Relaxed crystal structures

InSe (Fm-3m), relaxed in r2SCAN:
{"group": "Fm-3m", "cell": {"a": 5.862}, "sites": [["In", "4a", 0, 0, 0], ["Se", "4b", 0.5, 0.5, 0.5]]}

In3Se4 (R-3m), relaxed in r2SCAN:
{"group": "R-3m", "cell": {"a": 4.017, "c": 39.245}, "sites": [["In", "3a", 0, 0, 0], ["In", "6c", 0, 0, 0.4244], ["Se", "6c", 0, 0, 0.2916], ["Se", "6c", 0, 0, 0.1241]]}

In5Se2S4 (R-3m), relaxed in r2SCAN:
{"group": "R-3m", "cell": {"a": 3.911, "c": 60.262}, "sites": [["In", "3a", 0, 0, 0], ["In", "6c", 0, 0, 0.2736], ["In", "6c", 0, 0, 0.4497], ["S", "6c", 0, 0, 0.3697], ["S", "6c", 0, 0, 0.0855], ["Se", "6c", 0, 0, 0.1947]]}

LiIn3Se4 (Pm-3m), relaxed in r2SCAN:
{"group": "Pm-3m", "cell": {"a": 5.709}, "sites": [["Li", "1a", 0, 0, 0], ["In", "3c", 0, 0.5, 0.5], ["Se", "1b", 0.5, 0.5, 0.5], ["Se", "3d", 0.5, 0, 0]]}

MgInSe2 (P4/mmm), relaxed in r2SCAN:
{"group": "P4/mmm", "cell": {"a": 4.019, "c": 5.724}, "sites": [["In", "1a", 0, 0, 0], ["Mg", "1d", 0.5, 0.5, 0.5], ["Se", "1c", 0.5, 0.5, 0], ["Se", "1b", 0, 0, 0.5]]}

In7Se2S6 (Fm-3m), relaxed in r2SCAN:
{"group": "Fm-3m", "cell": {"a": 11.236}, "sites": [["In", "4a", 0, 0, 0], ["In", "24d", 0, 0.25, 0.25], ["Se", "8c", 0.25, 0.25, 0.25], ["S", "24e", 0.2376, 0, 0]]}

ScIn6Se2S6 (Fm-3m), relaxed in r2SCAN:
{"group": "Fm-3m", "cell": {"a": 11.203}, "sites": [["Sc", "4a", 0, 0, 0], ["In", "24d", 0, 0.25, 0.25], ["Se", "8c", 0.25, 0.25, 0.25], ["S", "24e", 0.2358, 0, 0]]}

In4SeS4 (I4/m), relaxed in PBEsol:
{"group": "I4/m", "cell": {"a": 8.628, "c": 5.445}, "sites": [["In", "8h", 0.2, 0.4005, 0], ["S", "8h", 0.3086, 0.1021, 0], ["Se", "2b", 0, 0, 0.5]]}

In6Se3S4 (R3), relaxed in r2SCAN:
{"group": "R3", "cell": {"a": 10.492, "c": 9.719}, "sites": [["In", "9b", 0.134, 0.4214, 0], ["In", "9b", 0.8533, 0.5705, -0.0024], ["S", "9b", 0.1366, 0.4218, 0.4933], ["Se", "9b", 0.8578, 0.5714, 0.499], ["S", "3a", 0, 0, 0.5034]]}

ScIn4S6 (C2/m), relaxed in PBEsol:
{"group": "C2/m", "cell": {"a": 6.574, "b": 11.426, "c": 6.856, "beta": 108.62}, "sites": [["Sc", "2c", 0, 0, 0.5], ["In", "4g", 0, 0.1652, 0], ["In", "4h", 0, 0.669, 0.5], ["S", "4i", 0.2461, 0, 0.2735], ["S", "8j", 0.2638, 0.3371, 0.2712]]}

In4Se2S3 (P-3m1), relaxed in PBEsol:
{"group": "P-3m1", "cell": {"a": 3.92, "c": 15.679}, "sites": [["S", "1a", 0, 0, 0], ["In", "2d", "1/3", "2/3", 0.1033], ["S", "2d", "2/3", "1/3", 0.1984], ["In", "2c", 0, 0, 0.3149], ["Se", "2d", "1/3", "2/3", 0.4005]]}

In6Se2S5 (P-1), relaxed in r2SCAN:
{"group": "P-1", "cell": {"a": 6.787, "b": 6.863, "c": 6.816, "alpha": 99.35, "beta": 99.06, "gamma": 100.26}, "sites": [["In", "2i", 0.1366, 0.2839, 0.566], ["In", "2i", 0.5767, 0.1459, 0.2906], ["In", "2i", 0.2808, 0.5827, 0.1412], ["Se", "2i", 0.6487, 0.7898, 0.0708], ["S", "2i", 0.0715, 0.6288, 0.7782], ["S", "2i", 0.7792, 0.0755, 0.6309], ["S", "1h", 0.5, 0.5, 0.5]]}

NaIn4Se5 (I4/m), relaxed in r2SCAN:
{"group": "I4/m", "cell": {"a": 9.214, "c": 5.758}, "sites": [["Na", "2a", 0, 0, 0], ["In", "8h", 0.2044, 0.4001, 0], ["Se", "8h", 0.3072, 0.1017, 0], ["Se", "2b", 0, 0, 0.5]]}

AgIn4Se5 (I4/m), relaxed in r2SCAN:
{"group": "I4/m", "cell": {"a": 9.13, "c": 5.735}, "sites": [["Ag", "2a", 0, 0, 0], ["In", "8h", 0.2021, 0.4032, 0], ["Se", "8h", 0.2994, 0.1003, 0], ["Se", "2b", 0, 0, 0.5]]}

LiIn4Se5 (I4/m), relaxed in r2SCAN:
{"group": "I4/m", "cell": {"a": 9.111, "c": 5.707}, "sites": [["Li", "2a", 0, 0, 0], ["In", "8h", 0.2033, 0.4028, 0], ["Se", "8h", 0.2981, 0.0977, 0], ["Se", "2b", 0, 0, 0.5]]}

In5Se2S4 (C2/m), relaxed in PBEsol:
{"group": "C2/m", "cell": {"a": 6.73, "b": 11.706, "c": 6.821, "beta": 108.59}, "sites": [["In", "2c", 0, 0, 0.5], ["In", "4g", 0, 0.1734, 0], ["In", "4h", 0, 0.6739, 0.5], ["Se", "4i", 0.259, 0, 0.2581], ["S", "8j", 0.2597, 0.3312, 0.2667]]}

AgIn6Se7 (R-3), relaxed in PBEsol:
{"group": "R-3", "cell": {"a": 10.719, "c": 9.922}, "sites": [["Ag", "3a", 0, 0, 0], ["In", "18f", 0.1381, 0.4256, 0.0019], ["Se", "18f", 0.1469, 0.4341, 0.5024], ["Se", "3b", 0, 0, 0.5]]}

In4Se5 (P-3m1), relaxed in r2SCAN:
{"group": "P-3m1", "cell": {"a": 4.036, "c": 16.533}, "sites": [["Se", "1a", 0, 0, 0], ["In", "2d", "1/3", "2/3", 0.1054], ["Se", "2d", "2/3", "1/3", 0.2025], ["In", "2c", 0, 0, 0.3209], ["Se", "2d", "1/3", "2/3", 0.3987]]}

LiIn4Se5 (R-3m), relaxed in r2SCAN:
{"group": "R-3m", "cell": {"a": 3.995, "c": 106.658}, "sites": [["In", "3a", 0, 0, 0], ["In", "3b", 0, 0, 0.5], ["In", "6c", 0, 0, 0.0957], ["In", "6c", 0, 0, 0.2023], ["In", "6c", 0, 0, 0.2979], ["Li", "6c", 0, 0, 0.3989], ["Se", "6c", 0, 0, 0.05], ["Se", "6c", 0, 0, 0.1521], ["Se", "6c", 0, 0, 0.2523], ["Se", "6c", 0, 0, 0.3541], ["Se", "6c", 0, 0, 0.4437]]}

LiIn4Se5 (P-3m1), relaxed in r2SCAN:
{"group": "P-3m1", "cell": {"a": 4.1, "c": 39.85}, "sites": [["Li", "2d", "1/3", "2/3", 0.0276], ["Se", "2d", "2/3", "1/3", 0.0412], ["In", "2d", "2/3", "1/3", 0.1037], ["Se", "2d", "1/3", "2/3", 0.1339], ["Se", "2c", 0, 0, 0.2181], ["In", "2d", "1/3", "2/3", 0.2488], ["In", "2d", "1/3", "2/3", 0.3191], ["Se", "2c", 0, 0, 0.3499], ["Se", "2d", "1/3", "2/3", 0.4341], ["In", "2c", 0, 0, 0.4649]]}
